Relaxed surfaces of BiIn3PbTl2S8 (C2/m)

Miller indices refer to the conventional cell with roughly a = 13.6 Å, b = 7.9 Å, c = 8.4 Å, beta = 122.6°. A slab's termination, or an adsorbate's site, needn't be the most stable one. Unless it was free, the lattice is the bulk crystal's, which may come from another functional.

A (001) slab (4 Bi, 12 In, 4 Pb, 32 S and 8 Tl atoms), relaxed in r2SCAN with the first 22 atoms held:
60
Lattice="7.8757 0 0 -0.2509 13.4931 0 0 0 28.6982" pbc="T T F"
S 6 1.06 12.231
S 1.937 7.806 12.231
S 1.825 1.089 12.302
S -0.041 4.473 12.253
S 3.821 4.621 12.302
S 5.638 7.835 12.302
S 3.772 11.22 12.253
S 7.634 11.368 12.302
Tl 3.933 0.003 14.349
Pb 1.901 3.376 14.349
Tl 5.839 3.376 14.349
Tl 7.745 6.749 14.349
Tl 1.776 10.122 14.349
Pb 5.714 10.122 14.349
S -0.018 2.131 16.396
S 3.844 2.278 16.446
S 1.978 5.663 16.396
S 3.794 8.877 16.396
S 7.656 9.025 16.446
S 5.79 12.41 16.396
S 5.678 5.692 16.467
S 1.615 12.439 16.467
Tl 1.901 1.014 7.402
Tl 3.973 4.413 7.427
Pb 1.754 7.917 7.752
S 3.723 6.748 9.239
S 1.874 10.118 9.238
S 1.814 3.417 9.274
S -0.066 6.633 9.266
S 5.577 10.159 9.332
S 3.56 13.336 9.331
S -0.236 13.489 9.346
S 5.934 3.586 9.36
In 5.645 12.349 10.695
Bi 3.913 2.215 10.797
In 7.826 2.198 10.752
In 1.874 5.64 10.807
In 3.76 9.038 10.791
Bi 7.634 9.048 10.765
In 1.664 12.426 10.807
In 5.827 5.607 10.918
In 5.92 1.035 17.848
In 1.973 1.093 17.937
Bi -0.069 4.498 17.876
In 3.838 4.519 17.895
In 1.799 7.947 17.863
In 5.718 7.892 17.905
In -0.184 11.221 17.966
Bi 3.691 11.238 17.965
S 7.828 0.065 19.385
S 4.045 0.176 19.377
S 2.005 3.274 19.362
S 3.842 6.696 19.381
S 7.653 6.868 19.42
S 1.666 9.98 19.364
S 5.823 10.099 19.396
S 5.763 3.401 19.519
Pb 5.773 5.707 20.95
Tl 0.123 2.268 21.288
Tl 5.602 12.26 21.29

A (001) slab (2 Bi, 6 In, 2 Pb, 16 S and 4 Tl atoms), relaxed in r2SCAN with the first 11 atoms held:
30
Lattice="7.7492 0 0 -3.8746 6.8566 0 0 0 26.6513" pbc="T T F"
In 0 2.282 10.79
Bi 3.875 2.282 10.79
In -1.937 5.71 10.79
In 1.937 5.71 10.79
S 3.875 4.702 12.231
S 1.846 1.053 12.302
S 5.903 1.053 12.302
S 0 4.62 12.253
Tl 1.937 3.423 14.349
Tl 5.812 3.423 14.349
Pb 0 6.851 14.349
Tl 2.011 1.164 7.31
Tl 5.738 1.164 7.31
Pb 3.875 4.542 7.518
S -1.903 3.547 9.049
S 1.903 3.547 9.049
S 3.875 6.813 9.11
S 0 6.766 9.182
S 3.875 2.117 16.107
S -2.009 5.827 16.131
S 2.009 5.827 16.131
S 0 2.219 16.218
In 1.925 1.187 17.82
In 5.824 1.187 17.82
Bi 0 4.629 17.751
In 3.875 4.793 17.943
S 0 0.129 19.149
S 3.875 0.105 19.118
S 2.037 3.464 19.075
S 5.712 3.464 19.075

A (11-2) slab (3 Bi, 9 In, 3 Pb, 24 S and 6 Tl atoms), relaxed in r2SCAN with the first 17 atoms held:
45
Lattice="7.8757 0 0 -3.7319 13.3069 0 0 0 24.8813" pbc="T T F"
S 0.009 6.414 10.433
S 5.96 0.116 10.839
S 1.786 0.13 10.915
In -0.045 1.907 11.496
Bi 3.893 1.907 11.496
Pb -1.911 8.561 11.496
Tl 2.027 8.561 11.496
S 6 3.685 12.077
S 1.825 3.698 12.152
S 4.045 10.708 12.559
S 0.031 10.61 12.68
Tl 3.933 5.711 13.3
In -1.871 12.364 13.3
In 2.067 12.364 13.3
S -0.041 0.812 13.921
S 3.821 0.714 14.042
S -1.835 7.724 14.449
S 5.732 5.797 7.389
S 2.082 5.569 7.568
Bi 0.137 7.464 7.974
Tl 1.927 0.915 8.052
In 3.993 7.429 8.203
Pb 5.901 1.054 8.292
S 2.246 9.183 8.292
S 4.016 2.852 8.815
S -1.927 9.253 8.873
S -0.093 2.841 9.011
Tl 0.102 11.264 9.463
In 5.931 4.705 9.679
In 1.985 4.801 9.898
S 4.04 6.359 10.54
S 1.806 7.761 14.389
Pb -0.063 3.991 14.812
Bi 3.969 9.552 15.114
In 0.02 9.517 15.21
S -1.857 11.293 15.719
S 1.944 11.327 15.686
S 1.954 4.395 16.532
In 1.974 6.812 16.734
Tl 3.954 2.354 16.798
S 6.021 4.386 16.765
In 5.926 6.811 16.808
Tl 3.994 13.198 16.809
S 0.027 8.171 17.543
S 3.934 7.977 17.691
